Relaxed structures: amorphous Fe60Co28B6Zr6

A learned potential made each cell by melting and quenching, and DFT then relaxed it at 0 K.

A cell of the glass, with its volume free (6 B, 28 Co, 60 Fe and 6 Zr atoms), relaxed in r2SCAN:
100
Lattice="10.6239 0 0 0 10.6239 0 0 0 10.6239" pbc="T T T"
Co 6.528 8.325 0.115
Fe 4.885 0.326 0.311
Co 7.684 4.382 0.482
Fe 1.085 8.02 0.532
Co 3.018 9.368 0.527
Co 1.266 5.434 0.552
Zr 9.185 6.683 0.62
Co 4.137 2.454 0.7
Co 3.533 4.78 1.074
Fe 1 0.066 1.182
Fe 5.805 6.295 1.226
Fe 7.157 10.622 1.243
Fe 9.465 0.764 1.306
Co 1.894 2.608 1.449
Fe 5.722 3.853 1.775
Fe 4.929 8.948 1.843
Fe 3.168 6.957 2.03
Co 8.042 2.708 2.054
Fe 7.468 8.202 2.261
Fe 10 9.051 2.256
Fe 3.316 0.53 2.392
Fe 5.724 1.438 2.525
Co 0.789 6.786 2.53
Fe 9.782 4.599 2.567
Fe 10.505 2.313 2.696
Fe 1.81 4.574 2.778
Fe 7.318 5.499 2.809
Fe 1.949 9.088 2.765
Fe 3.809 2.863 3.162
Fe 8.281 0.834 3.429
Fe 9.261 6.914 3.387
Fe 4.397 5.087 3.486
Fe 5.335 7.223 3.454
Fe 6.697 3.311 3.946
Co 10.569 0.132 3.962
B 0.481 3.645 4.147
Zr 6.282 9.819 4.119
Fe 1.703 1.95 4.152
Fe 3.739 8.969 4.311
Fe 2.591 6.745 4.37
Co 8.901 9.083 4.431
Fe 0.558 8.144 4.518
Fe 0.252 5.583 4.674
Co 7.36 7.269 4.718
Fe 4.182 0.917 4.909
Fe 9.327 2.635 4.909
Fe 8.377 4.995 4.866
Fe 2.469 4.342 5.061
Co 6.003 5.401 5.234
Co 2.02 10.365 5.161
Fe 6.444 1.5 5.45
Fe 4.658 3.433 5.663
Co 5.342 7.821 5.732
Fe 8.552 0.409 5.857
Fe 9.339 7.04 5.924
Fe 0.279 1.136 6.307
Co 2.598 1.978 6.321
Fe 0.607 3.596 6.288
Fe 3.924 5.999 6.266
Fe 10.443 9.374 6.349
Co 7.069 3.534 6.491
Co 3.096 8.627 6.625
Fe 7.519 8.898 6.673
B 3.39 0.141 6.774
Fe 5.37 10.175 6.771
Fe 9.268 4.58 7.041
Zr 1.241 6.636 6.981
Fe 7.29 6.133 7.11
Fe 2.873 4.089 7.494
B 9.384 8.151 7.582
Fe 7.273 1.402 7.733
Co 5.341 4.804 7.745
Fe 1.624 10.258 7.784
Co 9.53 2.307 7.873
Co 9.004 10.226 8.119
Zr 5.183 7.672 8.223
Fe 1.33 2.274 8.33
Zr 4.602 1.986 8.351
Co 0.676 4.634 8.633
Fe 9.498 6.245 8.633
Co 3.81 10.115 8.745
Co 7.458 3.74 8.806
Fe 7.938 8.063 8.948
Fe 2.453 8.071 8.98
Fe 0.013 8.497 9.105
Co 2.939 5.74 9.151
Fe 6.53 10.197 9.155
Fe 0.016 0.563 9.511
B 0.887 6.561 9.511
Fe 6.887 5.988 9.602
Fe 8.381 1.314 9.877
Co 2.545 3.518 9.884
B 1.555 9.776 9.861
Co 5.15 4.413 10.007
Fe 2.522 1.052 10.195
B 4.742 9.041 10.163
Fe 6.409 2.237 10.576
Zr 10.211 3.301 10.574
Co 4.135 7.13 10.556
Fe 8.931 9.491 10.61

A cell of the glass, with its volume free (6 B, 28 Co, 60 Fe and 6 Zr atoms), relaxed in r2SCAN:
100
Lattice="10.6107 0 0 0 10.6107 0 0 0 10.6107" pbc="T T T"
Co 8.813 0.609 0.111
Fe 2.31 5.278 0.081
B 9.998 2.121 0.382
Co 9.365 7.356 0.377
Co 4.661 10.474 0.373
Fe 6.763 2.278 0.813
Fe 8.817 3.63 0.855
Co 10.54 5.346 0.964
Co 4.6 4.234 1.128
Fe 2.637 1.236 1.235
Fe 1.171 7.258 1.318
Fe 5.099 8.36 1.298
Fe 0.824 3.184 1.381
Fe 7.937 5.702 1.359
Fe 2.628 9.49 1.47
B 2.955 3.233 1.592
Fe 0.43 0.535 1.663
Fe 9.325 9.395 1.711
Co 7.34 7.847 1.9
Fe 3.416 6.789 1.975
Zr 6.853 10.448 2.159
Fe 4.653 1.969 2.293
Co 6.759 3.896 2.468
Fe 5.653 6.04 2.471
Fe 2.15 4.878 2.595
Fe 9.619 7.113 2.777
Zr 9.177 2.04 2.855
Co 0.698 8.945 2.889
Fe 9.53 4.752 2.959
Fe 4.434 10.269 3.023
Co 2.03 2.616 3.465
Fe 2.157 0.317 3.671
Fe 2.842 8.462 3.714
Co 6.531 1.743 3.842
Co 7.611 6.346 3.816
Fe 1.106 6.509 3.885
Fe 5.6 8.148 3.97
Fe 8.295 8.856 3.992
Fe 10.137 10.558 4.019
Zr 4.503 3.895 4.218
B 8.061 0.301 4.325
Co 3.701 6.384 4.301
Fe 0.353 3.936 4.619
B 2.276 4.952 4.76
Fe 4.129 1.38 4.858
Zr 7.784 4.007 5.008
Co 10.372 8.042 5.035
Fe 9.559 5.894 5.315
Fe 5.808 6.033 5.347
Fe 6.357 10.167 5.316
Co 3.872 9.707 5.427
Fe 0.472 1.501 5.646
Co 8.696 1.67 5.619
Fe 1.305 9.611 5.589
Co 2.224 3.281 5.98
Co 2.401 7.53 6.018
Fe 6.081 2.018 6.114
Fe 9.3 10 6.202
Zr 7.744 7.543 6.314
Fe 3.656 5.283 6.532
Fe 1.045 5.696 6.497
Fe 2.65 0.705 6.616
Fe 4.807 8.004 6.594
Co 5.773 4.223 6.923
B 7.928 2.825 7.229
Fe 10.013 3.879 7.255
Fe 0.249 7.976 7.395
Fe 4.945 0.104 7.531
Co 7.442 0.768 7.528
B 9.72 6.071 7.524
Fe 3.856 2.581 7.56
Fe 7.83 4.996 7.702
Co 2.76 9.098 7.759
Co 0.761 10.454 7.763
Fe 9.687 1.489 7.916
Fe 1.355 2.232 7.925
Fe 5.651 6.322 8.074
Co 6.77 9.125 8.054
Co 2.022 4.46 8.242
Fe 3.008 6.709 8.363
Fe 6.17 2.606 8.542
Co 9.024 9.864 8.547
Fe 8.853 7.581 8.737
Fe 4.318 4.445 9.049
Co 0.618 6.308 9.206
Fe 4.901 8.628 9.24
Fe 2.926 0.364 9.293
Fe 8.388 2.83 9.323
Fe 9.065 5.301 9.622
Fe 6.569 0.449 9.672
Co 0.179 3.644 9.676
Co 0.787 1.193 9.996
Fe 2.498 2.934 10.025
Fe 6.928 6.869 10.053
Zr 0.458 9.183 10.07
Fe 4.622 2.121 10.272
Co 6.577 4.441 10.254
Fe 2.86 7.991 10.31
Fe 7.675 9.09 10.445
Fe 4.661 6.332 10.483

A cell of the glass, with its volume free (6 B, 28 Co, 60 Fe and 6 Zr atoms), relaxed in r2SCAN:
100
Lattice="10.6199 0 0 0 10.6199 0 0 0 10.6199" pbc="T T T"
Co 7.512 8.936 0.499
Fe 0.822 4.146 0.551
Fe 10.092 8.549 0.596
Zr 3.112 10.477 0.579
Fe 4.446 2.693 0.75
Fe 8.216 2.21 0.863
Fe 0.448 0.313 1.028
Fe 7.259 4.705 1.026
Fe 6.245 6.98 1.131
Fe 2.115 2.35 1.441
Fe 3.532 7.402 1.403
Fe 2.918 4.837 1.526
Fe 0.884 6.559 1.631
Co 5.225 9.146 1.673
Co 9.624 4.681 1.806
Fe 8.797 6.889 1.908
Fe 8.948 10.284 2.003
Co 1.372 8.954 2.141
Fe 6.671 0.35 2.194
Co 5.064 5.249 2.326
Fe 10.372 2.276 2.404
Fe 6.226 3.011 2.42
Co 4.452 0.866 2.521
B 8.258 3.508 2.679
Fe 7.282 8.521 2.871
Fe 2.005 0.611 3.092
Co 1.307 4.217 3.217
Fe 3.451 9.213 3.261
Co 8.225 1.646 3.371
Fe 7.428 5.402 3.358
Fe 10.098 8.384 3.397
B 3.444 4.616 3.47
Co 5.369 7.281 3.599
Fe 10.45 0.127 3.722
Co 3.489 2.684 3.652
Zr 2.387 6.765 3.73
Fe 10.202 6.034 3.895
Fe 9.776 3.733 4.241
Fe 5.507 9.725 4.231
Fe 5.895 1.527 4.392
Fe 5.224 4.27 4.478
Co 8.124 7.277 4.608
Co 1.542 9.128 4.76
Fe 3.589 0.577 4.936
Co 7.453 3.446 4.882
Co 1.212 2.325 4.95
Zr 7.965 10.092 4.978
Co 9.464 1.639 5.247
Fe 2.939 4.475 5.422
B 3.029 2.422 5.65
Fe 6.534 5.838 5.68
Fe 4.291 6.663 5.696
Fe 8.854 5.267 5.867
Co 0.528 0.223 5.952
Fe 0.697 5.116 6.13
Fe 2.001 7.161 6.164
Zr 10.018 8.035 6.21
Fe 6.134 8.301 6.232
Fe 3.675 9.095 6.178
Fe 4.905 2.689 6.361
Fe 7.415 1.66 6.484
B 4.829 4.817 6.541
Fe 5.371 0.228 6.842
Fe 2.436 0.9 7.08
Zr 10.114 2.878 7.238
Co 7.811 6.971 7.34
Co 2.359 3.194 7.424
Fe 7.188 4.04 7.479
Co 1.409 9.17 7.478
Co 9.55 0.213 7.591
Fe 2.991 5.41 7.692
Fe 7.491 9.819 7.722
Fe 5.34 6.461 7.883
B 6.078 2.117 8.077
Co 9.497 5.656 8.112
B 5.168 8.955 8.053
Fe 0.899 6.865 8.206
Co 3.277 7.658 8.164
Fe 4.86 3.98 8.469
Fe 3.406 9.994 8.615
Fe 4.119 1.735 8.787
Fe 8.084 1.842 8.829
Fe 0.874 4.443 8.8
Co 9.647 8.465 8.893
Fe 6.775 8.034 9.107
Fe 0.666 10.461 9.209
Co 6.84 5.446 9.372
Co 1.882 1.844 9.536
Fe 8.957 4.115 9.828
Zr 6.014 0.219 9.899
Co 2.962 3.839 9.868
Fe 6.425 3.068 9.999
Fe 2.407 6.153 10.081
Fe 4.532 8.241 10.05
Fe 1.647 8.398 10.11
Fe 8.897 10.525 10.075
Fe 10.255 2.11 10.18
Co 10.524 6.245 10.245
Co 8.369 6.803 10.24
Fe 4.796 5.415 10.53

A cell of the glass, with its volume free (6 B, 28 Co, 60 Fe and 6 Zr atoms), relaxed in r2SCAN:
100
Lattice="10.6096 0 0 0 10.6096 0 0 0 10.6096" pbc="T T T"
Co 8.142 1.734 0.043
Fe 3.977 9.535 0.018
Co 3.015 5.47 0.225
Co 9.391 5.726 0.308
Co 5.376 5.2 0.433
Fe 10.26 8.8 0.351
Fe 8.053 10.032 0.358
Zr 5.457 0.953 0.546
B 6.462 6.885 0.464
Fe 1.289 1.769 0.72
Co 6.123 8.808 0.719
Fe 6.341 3.137 1.279
Fe 3.597 3.184 1.315
Fe 4.213 7.282 1.262
Co 8.387 7.741 1.55
Fe 8.949 3.458 1.637
Fe 7.399 5.356 1.576
Fe 9.85 1.256 1.691
Zr 1.011 4.356 1.662
Fe 0.54 7.013 1.749
Fe 3.082 0.52 1.812
Co 2.46 8.674 1.785
B 9.168 9.826 2.071
Fe 0.684 10.061 2.347
Fe 7.495 1.123 2.504
Fe 6.089 7.257 2.598
Co 5.208 4.65 2.727
Fe 4.945 9.743 2.664
Co 2.702 6.341 2.799
Fe 9.251 5.751 2.939
Co 7.405 9.4 3.012
Fe 4.9 2.085 3.287
Fe 7.436 3.42 3.441
B 9.054 2.161 3.472
Fe 9.795 8.393 3.521
B 2.495 9.82 3.519
Zr 1.66 1.758 3.611
B 7.868 7.524 3.627
Co 10.381 3.557 3.765
Fe 3.109 4.275 3.865
Fe 9.389 0.224 3.999
Co 1.432 8.081 3.957
Co 3.843 8.207 3.994
Fe 7.071 5.662 4.165
Fe 0.603 5.842 4.227
Fe 6.367 0.285 4.546
Fe 4.693 6.088 4.489
Fe 3.834 0.245 4.674
Co 6.285 7.946 4.977
Fe 5.858 3.768 5.095
Fe 0.8 10.159 5.059
Fe 8.995 6.856 5.192
Co 3.467 2.533 5.349
Fe 8.104 1.757 5.464
Co 2.451 6.45 5.49
Fe 8.229 9.249 5.619
Co 1.591 4.15 5.75
Zr 9.039 4.287 5.789
Co 2.628 8.962 5.927
Fe 0.441 2.107 6.075
Co 0.017 8.202 6.253
Fe 5.369 1.828 6.423
Fe 4.113 4.691 6.438
Fe 6.411 5.882 6.529
Fe 4.353 7.397 6.525
Fe 5.096 9.779 6.451
Fe 9.819 0.283 6.815
Fe 2.5 0.602 6.774
Fe 0.301 5.946 6.939
Co 7.211 0.281 7.161
Fe 6.99 3.678 7.431
Co 6.656 8.207 7.401
Co 2.766 2.801 7.528
Fe 8.535 6.921 7.451
Fe 2.028 7.408 7.739
Co 0.505 3.757 7.855
Fe 9.067 2.29 8.119
Co 2.557 5.232 8.072
Fe 0.851 9.553 8.161
Fe 8.876 9.292 8.296
Fe 3.303 9.36 8.315
Fe 4.6 0.74 8.353
Fe 1.001 1.499 8.582
Fe 9.199 4.931 8.592
Fe 6.658 1.842 8.799
Co 10.372 7.476 8.898
B 8.139 0.436 9.049
Zr 4.762 3.682 9.1
Fe 6.87 5.799 9.083
Fe 6.311 9.738 9.097
Zr 4.688 7.175 9.156
Fe 0.794 5.577 9.651
Co 10.029 0.41 9.78
Fe 2.086 3.512 9.792
Fe 7.987 7.72 9.829
Co 3.078 1.355 9.889
Fe 7.637 3.859 10.02
Co 10.201 3.206 10.155
Fe 2.093 7.75 10.216
Fe 1.612 10.187 10.431
